Relaxed point defects in FeMo20Si42 (P2)

Each is one defect in a periodic cell, named by the atoms that it adds and removes. Nearby atoms may have rearranged, and its site needn't be the most stable one. Unless it was free, the lattice is the bulk crystal's, which may come from another functional.

One interstitial H atom (Fe2HMo40Si84, net moment 1 μB), relaxed in r2SCAN with the lattice free:
127
Lattice="12.1495 -0.0066 0.0147 -0.0071 13.1352 -0.0014 -6.0514 -19.7005 10.4807" pbc="T T T"
Si 7.383 4.375 0.224
Fe 0.263 6.465 0.157
Si 7.375 10.953 0.226
Si 2.623 0.002 0.501
Si 8.675 2.193 0.487
Si 2.623 6.551 0.516
Si 8.627 8.78 0.492
Mo 9.975 4.392 0.718
Mo 9.97 10.932 0.724
Si 5.187 -0.003 0.997
Si 11.304 2.155 0.982
Si 5.179 6.566 1.003
Si 11.345 8.727 1.036
Si 0.433 -2.134 1.213
Si 0.446 4.396 1.243
Mo 7.816 -0.012 1.501
Mo 1.752 2.192 1.473
Mo 7.797 6.561 1.492
Mo 1.749 8.779 1.483
Si 3.063 -2.184 1.734
Si 3.066 4.37 1.737
Si 10.47 -0.027 1.987
Si 4.346 2.187 1.972
Si 10.517 6.546 1.978
Si 4.336 8.762 1.975
Mo 5.648 -2.189 2.258
Mo 5.646 4.374 2.254
Si 6.957 -4.384 2.526
Si 0.825 0.029 2.457
Si 6.959 2.184 2.52
Si 0.869 6.573 2.467
Si 8.233 -2.198 2.773
Si 8.233 4.375 2.767
Mo 9.566 -4.386 2.993
Mo 3.482 0.011 2.997
Mo 9.561 2.183 2.986
Mo 3.481 6.577 2.999
Si -1.278 -2.198 3.204
Si -1.279 4.374 3.2
Si 6.106 -6.569 3.51
Si 0.018 -4.373 3.472
Si 6.105 0.001 3.509
Si 0.002 2.199 3.457
Mo 1.306 -2.173 3.726
Mo 1.312 4.377 3.741
Si 8.678 -6.575 3.983
Si 2.623 -4.367 4.018
Si 8.672 -0.009 3.989
Si 2.619 2.194 4.018
Si 3.902 -2.179 4.265
Si 3.897 4.383 4.268
Mo -0.852 -6.568 4.475
Mo 5.217 -4.373 4.503
Mo -0.866 0.001 4.475
Mo 5.215 2.196 4.504
Si 6.542 -8.758 4.735
Si 6.537 -2.193 4.735
Si 1.77 -6.563 4.989
Si 7.817 -4.388 4.977
Si 1.759 0.009 4.978
Si 7.809 2.18 4.978
Mo 9.126 -8.77 5.246
Mo 9.121 -2.201 5.248
Si 4.336 -6.563 5.501
Si -1.72 -4.383 5.503
Si 4.327 0.008 5.498
Si -1.724 2.185 5.507
Si -0.435 -8.755 5.744
Si -0.443 -2.188 5.743
Mo 0.875 -10.946 5.983
Mo 6.957 -6.573 6.003
Mo 0.878 -4.372 5.978
Mo 6.954 -0.008 6.003
Si 2.196 -8.749 6.224
Si 2.192 -2.178 6.212
Si 3.47 -10.935 6.46
Si -2.572 -6.573 6.488
Si 3.474 -4.373 6.464
Si -2.585 -0.007 6.494
Mo 4.788 -8.747 6.757
Mo 4.788 -2.185 6.755
Si 6.093 -10.933 7.031
Si -0.007 -6.567 6.974
Si 6.092 -4.37 7.028
Si -0.021 0.001 6.97
Si 7.379 -8.768 7.28
Si 7.38 -2.201 7.275
Mo 2.606 -13.122 7.486
Mo -3.466 -10.953 7.5
Mo 2.615 -6.554 7.488
Mo -3.466 -4.392 7.487
Si -2.139 -8.759 7.708
Si -2.145 -2.2 7.712
Si 5.295 -13.115 7.999
Si -0.869 -10.945 7.962
Si 5.268 -6.545 8.023
Si -0.866 -4.384 7.958
Mo 0.447 -15.33 8.225
Mo 0.447 -8.756 8.226
Si -4.374 -13.16 8.527
Si 1.732 -10.943 8.515
Si -4.383 -6.584 8.495
Si 1.746 -4.382 8.512
Si 3.044 -15.355 8.724
Si 3.034 -8.754 8.744
Mo -1.719 -13.139 8.983
Mo 4.302 -10.958 9.021
Mo -1.716 -6.576 8.98
Mo 4.344 -4.371 9.011
Si 5.687 -15.254 9.283
Si 5.66 -8.724 9.267
Si -5.205 -17.533 9.491
Si 0.853 -13.13 9.475
Si -5.201 -10.978 9.506
Si 0.909 -6.568 9.485
Mo -3.857 -15.349 9.731
Mo -3.886 -8.751 9.754
Si 3.302 -13.193 9.941
Si -2.564 -17.521 10
Si -2.581 -10.945 10.003
Si 3.472 -6.566 9.982
H 4.707 -12.184 10.197
Si -1.291 -15.329 10.252
Si -1.3 -8.753 10.256
Mo 0.028 -17.515 10.484
Mo 0.006 -10.937 10.483
Fe 6.087 -6.561 10.486
